Relaxed surfaces of ZnSiAl8In10P20 (P1)

Miller indices refer to the conventional cell with roughly a = 10.6 Å, b = 10.6 Å, c = 10.6 Å, alpha = 73.6°, beta = 115.7°, gamma = 73.5°. A slab's termination, or an adsorbate's site, needn't be the most stable one. Unless it was free, the lattice is the bulk crystal's, which may come from another functional.

A (-212) slab (24 Al, 30 In, 60 P, 3 Si and 3 Zn atoms), relaxed in r2SCAN+rVV10 with the first 40 atoms held:
120
Lattice="11.2677 0 0 5.634 20.0239 0 0 0 24.657" pbc="T T F"
P 7.08 1.927 11.176
P 12.62 5.88 11.2
P 12.757 14.018 11.237
P 7.026 17.936 11.194
Al 11.244 3.964 11.347
In 5.654 4.056 11.291
P 7.143 9.882 11.335
Al 5.618 16.047 11.314
In 11.291 16.066 11.332
Al 11.307 19.99 11.303
In 16.825 20.02 11.328
P 1.374 2.072 11.433
Al 5.674 8.044 11.352
In 11.218 7.997 11.356
P 12.731 10.03 11.422
In 5.701 11.949 11.364
In 11.209 12.042 11.363
P 12.732 18.137 11.367
P 7.08 6.138 11.455
P 7.082 14.128 11.501
P 4.248 0.107 13.196
P 4.232 8.1 13.237
P 15.498 16.161 13.217
Al 2.764 1.954 13.346
In 8.509 2.027 13.328
P 4.141 3.869 13.308
P 9.892 4.161 13.265
In 2.795 6.007 13.301
Al 8.515 6.1 13.344
Al 2.839 10.003 13.329
P 9.607 12.08 13.332
Si 8.429 14.003 13.348
In 8.429 18.035 13.311
Al 14.05 18.038 13.315
Zn 8.38 9.989 13.372
P 4.235 11.911 13.438
In 14.115 14.038 13.366
P 9.793 15.837 13.434
P 9.815 8.056 13.452
P 15.497 19.911 13.482
P 1.607 2.013 6.957
P 7.177 5.885 6.999
P 12.826 9.919 7.027
P 7.122 13.916 7.034
P 12.968 17.877 7.105
P 12.808 6.16 7.24
P 7.162 10.107 7.212
P 12.886 14.142 7.239
P 7.264 18.035 7.16
P 7.3 2.096 7.402
In 0.275 0.038 7.685
In 11.616 4.012 7.699
In 5.965 7.972 7.695
In 11.651 12.023 7.685
In 5.926 15.995 7.731
Al 6.054 4.052 7.8
Al 11.647 8.087 7.775
Al 6.008 12.039 7.772
Al 11.728 16.075 7.779
In 11.726 19.88 7.775
P 4.197 4.126 9.184
P 9.816 8.11 9.206
In 8.422 14.04 9.235
P 9.867 16.135 9.206
Al 8.415 18.02 9.224
P 9.613 0.043 9.312
In 2.78 2.004 9.259
Si 8.433 1.973 9.325
Al 2.763 6.036 9.259
In 8.406 5.988 9.253
In 2.829 10.029 9.251
Al 8.34 9.99 9.266
P 9.74 11.894 9.302
P 4.233 12.159 9.266
Al 14.108 14.104 9.262
Zn 13.97 17.991 9.301
P 9.834 19.925 9.431
P 9.778 3.82 9.462
P 4.205 7.901 9.483
P 15.407 16.068 9.471
P 7.114 5.991 15.246
P 12.606 9.958 15.17
P 7.049 13.941 15.156
P 12.593 17.902 15.183
P 1.441 1.88 15.283
Al 11.256 0.029 15.439
In 11.284 3.936 15.442
In 5.555 4.021 15.438
In 5.66 8.029 15.364
Al 11.191 8.081 15.396
P 7.06 10.124 15.37
Al 5.633 11.995 15.374
In 11.154 12.041 15.417
Al 11.197 16.011 15.438
In 5.618 16.056 15.369
In 11.17 20.01 15.445
P 7.086 2.005 15.462
P 12.642 6.136 15.46
P 12.633 14.111 15.465
P 7.048 18.15 15.457
Si 3.127 5.994 16.822
Zn 3.097 1.986 16.912
Al 8.881 1.993 16.94
In 3.157 9.993 16.892
Al 8.813 10.054 16.884
Al 14.478 14.016 16.891
In 14.422 17.981 16.923
Al 8.859 18.184 16.942
In 8.906 6.01 17.005
In 8.834 14.053 16.991
P 4.426 12.103 17.417
P 10.039 0.064 17.474
P 4.024 4.139 17.496
P 4.224 7.767 17.541
P 10.069 8.183 17.471
P 10.011 16.211 17.466
P 4.262 0.09 17.625
P 15.633 15.883 17.602
P 10.015 3.876 17.675
P 9.941 11.919 17.681

A (-212) slab (24 Al, 30 In, 60 P, 3 Si and 3 Zn atoms), relaxed in r2SCAN+rVV10 with the first 40 atoms held:
120
Lattice="11.2677 0 0 5.634 20.0239 0 0 0 24.6618" pbc="T T F"
P 4.264 0.148 11.245
P 9.871 4.087 11.216
P 9.869 12.148 11.196
P 15.521 16.117 11.176
In 8.434 1.994 11.28
Al 2.886 2.086 11.324
Al 8.478 5.989 11.308
P 3.979 8.067 11.312
In 8.486 10.025 11.345
Si 14.068 9.989 11.327
Al 8.421 14.025 11.295
In 14.068 14.022 11.29
In 8.514 18.038 11.307
Al 14.037 17.965 11.326
P 15.414 19.879 11.287
P 4.186 4.043 11.431
Zn 2.751 5.975 11.351
P 9.874 7.898 11.417
P 4.164 11.823 11.413
P 9.868 15.898 11.461
P 1.492 1.999 13.222
P 7.029 5.918 13.179
P 12.717 9.933 13.16
P 6.989 13.885 13.185
In 11.212 0.024 13.347
Al 5.621 4.028 13.299
In 11.294 4.048 13.317
In 5.56 8.002 13.313
Al 11.309 7.972 13.288
Al 5.612 11.969 13.332
In 11.29 12.062 13.276
In 5.587 16.002 13.341
Al 11.31 16.05 13.337
P 12.78 17.887 13.319
In 11.338 19.954 13.349
P 12.734 6.118 13.352
P 7.01 10.077 13.418
P 12.717 14.144 13.439
P 7.1 18.035 13.407
P 7.085 2.109 13.486
P 9.964 0.116 6.959
P 4.317 4.07 7.001
P 4.212 7.835 6.999
P 10.081 8.189 7.044
P 4.337 12.109 6.991
P 9.778 16.088 7.143
P 10.066 3.887 7.211
P 10.018 12.059 7.231
P 15.674 15.903 7.174
P 9.913 19.739 7.293
In 3.145 10.009 7.631
In 3.141 1.984 7.716
Al 8.839 1.99 7.73
Al 3.102 5.923 7.735
In 8.903 6.07 7.675
Al 8.938 10.096 7.737
Al 14.484 13.989 7.718
In 14.455 18.03 7.69
Zn 8.81 13.989 7.816
Si 8.827 17.891 7.857
In 11.234 0.032 9.181
P 6.982 1.883 9.155
In 5.511 8.015 9.209
P 7.105 9.993 9.184
In 5.629 12.048 9.217
Al 11.214 12.037 9.226
P 12.658 13.918 9.165
Al 5.623 15.949 9.204
P 7.038 17.919 9.169
In 5.557 4.001 9.264
Al 11.257 4.019 9.252
In 11.314 7.977 9.285
In 11.206 16.002 9.282
Al 11.246 19.969 9.288
P 12.717 5.871 9.353
P 7.073 6.026 9.404
P 7.071 14.117 9.364
P 12.633 18.081 9.43
P 1.376 2.103 9.485
P 12.697 10.132 9.523
P 4.203 4.114 15.203
P 9.855 8.118 15.17
P 4.181 12.148 15.207
P 9.866 16.107 15.223
P 9.592 0.059 15.307
In 8.41 6.03 15.345
P 9.782 11.9 15.338
In 2.815 1.996 15.422
Si 8.419 1.986 15.359
P 9.775 3.83 15.402
Al 2.735 5.972 15.364
In 2.828 10.006 15.391
Al 8.389 9.986 15.379
In 8.392 14.037 15.355
Al 14.095 14.107 15.417
P 15.388 16.092 15.422
Al 8.436 17.988 15.398
Zn 13.96 18.033 15.428
P 9.862 19.905 15.448
P 4.199 7.865 15.472
Al 5.952 16.014 16.836
Al 11.732 19.937 16.837
In 0.259 0.001 16.927
Al 11.607 3.882 16.879
In 6.028 4.107 16.903
Al 6.031 8 16.901
In 11.634 7.961 16.94
In 6.004 12.059 16.941
In 11.661 12.01 16.994
In 11.698 16.128 16.962
P 7.272 1.927 17.278
P 12.789 5.794 17.392
P 7.216 9.911 17.43
P 7.159 17.917 17.383
P 12.985 14.046 17.506
P 1.495 2.052 17.629
P 7.23 6.157 17.628
P 7.144 14.174 17.598
P 12.921 18.17 17.605
P 12.916 9.964 17.673

A (12-1) slab (24 Al, 30 In, 60 P, 3 Si and 3 Zn atoms), relaxed in r2SCAN+rVV10 with the first 40 atoms held:
120
Lattice="11.2677 0 0 5.6204 20.0275 0 0 0 24.6362" pbc="T T F"
P 4.234 1.9 11.24
P 9.864 5.886 11.189
P 4.255 9.94 11.175
P 15.507 17.882 11.224
Al 5.676 0.016 11.294
In 11.221 0.019 11.341
P 9.818 2.115 11.284
In 5.657 4.001 11.282
Al 11.252 3.983 11.301
In 11.285 7.966 11.277
In 11.203 12.043 11.301
P 9.602 14.012 11.265
In 11.183 16.014 11.332
Al 5.607 8.022 11.369
In 5.696 12.044 11.395
P 4.229 14.118 11.434
Al 5.665 15.989 11.363
P 9.855 18.167 11.444
P 4.159 6.103 11.513
P 9.772 9.983 11.467
P 7.083 0.116 13.2
Al 8.517 2.006 13.241
P 1.448 4.169 13.22
P 7.09 16.051 13.216
In 2.798 1.962 13.334
P 7.123 3.904 13.33
Si 2.795 6.015 13.347
In 8.481 6.033 13.312
P 7.005 8.106 13.262
In 2.872 10 13.308
P 12.725 12.1 13.313
Al 14.101 14.007 13.343
Al 8.408 17.999 13.317
In 14.054 17.995 13.32
P 12.711 7.848 13.406
Al 8.395 10.019 13.382
Zn 8.374 14.05 13.357
P 12.652 15.877 13.416
P 7.138 12.013 13.461
P 6.975 19.889 13.458
P 9.451 2.049 7.018
P 4.094 5.849 7.049
P 9.67 9.901 7.021
P 4.126 13.881 6.979
P 9.774 17.958 7.014
P 4.086 2.1 7.231
P 9.663 6.168 7.22
P 4.175 10.128 7.192
P 15.189 18.005 7.186
P 9.571 14.161 7.4
In 10.804 0.107 7.66
In 10.809 3.981 7.703
In 5.281 7.935 7.694
Al 10.864 8.051 7.749
In 10.844 11.976 7.713
Al 5.305 12.067 7.746
In 5.264 15.979 7.667
In 5.38 0.015 7.759
Al 5.29 4.001 7.79
Al 10.848 16.107 7.819
Zn 8.481 2.036 9.242
P 7.122 4.02 9.205
Al 8.456 5.98 9.241
P 12.72 8.139 9.162
Al 2.909 10.024 9.184
P 7.118 12.182 9.243
In 14.152 14.038 9.233
P 12.67 16.112 9.245
In 8.516 18.029 9.248
P 1.469 0.087 9.276
Al 2.878 1.996 9.253
In 2.805 5.97 9.261
In 8.453 9.963 9.28
P 12.773 11.924 9.291
Si 8.432 14.056 9.33
Al 14.077 18.042 9.278
P 1.41 3.866 9.415
P 7.087 15.887 9.432
P 7.197 0.011 9.475
P 7.032 7.867 9.485
P 9.954 1.941 15.129
P 3.998 5.99 15.249
P 9.916 9.874 15.198
P 4.295 13.912 15.197
P 9.843 17.897 15.207
P 9.831 14.117 15.292
Al 11.238 16.004 15.333
In 11.265 19.969 15.306
Al 0.039 0.041 15.447
In 5.635 4.038 15.414
P 9.887 6.117 15.441
In 5.574 7.988 15.405
Al 5.724 12.014 15.386
In 11.249 12.023 15.438
In 5.723 15.985 15.37
P 4.162 1.978 15.509
In 11.37 4.052 15.469
Al 11.353 7.995 15.465
P 4.239 10.153 15.462
P 15.498 18.109 15.474
Al 8.095 14.023 16.831
Si 13.711 18.044 16.764
In 8.195 2.008 16.902
Zn 2.323 6.028 16.933
Al 8.104 6.009 16.94
In 8.083 9.939 16.937
Al 13.663 10.023 16.912
In 13.759 13.969 16.923
Al 2.344 2.063 16.976
In 8.04 18.014 16.976
P 12.597 16.234 17.327
P 12.57 8.072 17.433
P 6.916 12.114 17.429
P 1.181 0.109 17.502
P 12.674 19.812 17.517
P 1.363 4.017 17.646
P 6.986 4.081 17.611
P 6.875 7.847 17.617
P 6.927 15.872 17.629
P 12.538 11.931 17.668

A (10-1) slab (16 Al, 20 In, 40 P, 2 Si and 2 Zn atoms), relaxed in r2SCAN+rVV10 with the first 43 atoms held:
80
Lattice="10.5754 0 0 -4.5756 9.5375 0 0 0 32.0803" pbc="T T F"
Al 9.085 0.909 11.444
In 1.441 5.773 11.435
P -2.907 6.828 11.529
P 8.311 3.022 12.17
Al 2.272 1.835 12.332
In 5.269 6.738 12.349
P 0.687 7.932 12.513
P 1.542 3.922 13.155
P 4.367 8.939 13.248
In 6.022 2.806 13.256
Al -1.543 7.674 13.274
P 2.417 0.259 14.081
In -0.796 3.803 14.105
P 5.313 5.039 14.226
Al 2.196 8.678 14.186
In 0.096 0.016 15.032
P -1.64 6.031 14.985
In 2.957 4.723 15.073
P 6.023 1.147 15.157
P 2.239 7.004 15.844
Al 6.789 5.736 15.919
Zn 3.766 0.872 15.95
P -0.767 2.19 16.13
Al 7.506 1.909 16.821
In -0.057 6.716 16.846
P 2.821 2.916 16.851
P 6.128 7.8 16.87
P 6.78 4.03 17.559
Si 0.745 2.831 17.725
In 3.752 7.656 17.757
P -0.844 8.913 17.804
P 7.401 0.336 18.574
In 4.471 3.746 18.612
P 0.115 4.838 18.623
Al -3.03 8.605 18.576
P 0.762 1.223 19.339
In 8.254 4.759 19.497
Al 0.671 9.518 19.502
P 3.712 5.937 19.634
P -3.178 7.014 20.332
In 9.01 1.002 20.395
Al 1.502 5.676 20.404
P 4.662 2.057 20.489
In 6.235 1.299 7.419
P 2.524 6.247 7.431
P 2.981 4.042 7.691
P 6.014 6.872 8.057
Al 0.444 6.78 8.383
P -0.595 8.831 8.405
P 6.564 4.744 8.689
Si 3.905 7.315 8.956
In 1.189 3.088 9.146
In -2.935 8.343 9.478
P 3.275 9.483 9.528
Al 4.514 3.978 9.575
P -0.323 5.024 9.658
Al 8.062 4.772 10.541
In 0.806 9.46 10.479
P 0.784 1.057 10.593
P 3.751 5.895 10.645
P 4.445 2.221 11.262
P 0.714 7.791 21.117
In 2.254 2.033 21.242
Al 5.264 6.514 21.342
P 8.213 3.152 21.478
P 1.307 4.186 22.218
In -1.549 7.424 22.237
P 4.566 8.687 22.233
Al 5.984 2.982 22.263
In 2.12 9.028 22.775
P 2.37 0.198 23.118
P 5.049 4.976 23.102
Al -0.868 3.952 23.158
In -0.051 0.576 23.781
Zn 7.076 5.455 23.873
Al 3.923 1.52 24.224
P 6.191 1.476 24.18
P -1.379 5.971 24.268
In 1.928 3.24 24.599
P -0.526 2.59 25.095

A (110) slab (16 Al, 20 In, 40 P, 2 Si and 2 Zn atoms), relaxed in r2SCAN+rVV10 with the first 38 atoms held:
80
Lattice="10.5783 0 0 3.0028 10.1462 0 0 0 30.8806" pbc="T T F"
In 10.552 7.954 11.596
P 1.309 1.965 11.768
Si 9.805 1.032 11.924
P 3.704 5.038 12.208
Al 1.465 4.296 12.357
P 6.147 8.398 12.534
In 3.773 7.527 12.767
P 5.398 1.663 12.946
In 3.077 0.705 13.182
P 7.414 4.972 13.451
Al 5.288 3.927 13.586
P 8.984 1.156 14.02
Al 7.586 7.263 14.041
P 9.767 8.145 13.983
Zn 6.732 0.345 14.414
P 11.323 4.603 14.578
In 9.019 3.577 14.825
P 2.869 7.701 15.12
Al 11.25 6.86 15.29
P 2.344 0.85 15.59
In 10.555 0.009 15.653
P 4.677 4.091 15.872
In 2.277 3.312 16.146
P 6.855 7.586 16.272
In 4.581 6.515 16.554
P 6.005 0.655 16.689
Al 6.874 9.853 16.974
P 8.276 3.681 17.265
Al 6.05 2.907 17.379
P 10.7 6.997 17.596
In 8.296 6.164 17.808
P 9.82 0.322 18.047
In 10.504 9.459 18.213
P 1.379 3.563 18.51
Al 9.811 2.583 18.694
P 3.774 6.612 18.987
Al 12.07 5.832 19.145
P 6.171 9.996 19.242
P 10.15 6.536 6.783
P 12.432 9.749 7.237
P 0.982 3.11 7.634
In 8.084 6.174 7.878
In 10.35 8.747 8.063
In 9.637 1.79 8.377
Al 11.389 5.272 8.492
P 2.871 6.366 8.538
P 5.379 9.332 8.616
P 4.812 2.447 8.942
Al 3.168 8.668 8.924
In 2.403 1.65 9.24
In 4.38 4.762 9.714
P 6.686 5.978 9.809
P 8.924 9.224 10.093
Al 6.691 8.354 10.23
P 8.319 2.113 10.571
Al 5.978 1.407 10.66
P 10.729 5.526 10.812
In 8.398 4.61 11.155
P 12.892 9.006 11.228
In 3.812 9.116 19.488
P 5.307 3.328 19.554
In 2.993 2.287 19.912
Si 5.316 5.475 20.274
P 7.371 6.421 20.257
P 9.734 9.654 20.68
Al 7.507 8.782 20.819
P 9.129 2.927 20.966
In 6.787 2.049 21.225
P 11.234 6.111 21.358
Al 11.487 8.369 21.478
Al 10.606 1.466 21.863
P 2.971 9.303 22.011
Zn 2.364 4.83 22.172
P 2.015 2.517 22.359
P 4.668 5.07 22.47
In 8.743 5.295 22.518
In 5.082 7.824 22.875
Al 3.934 1.428 22.99
P 7.184 9.255 23.14
P 5.58 3.115 23.27
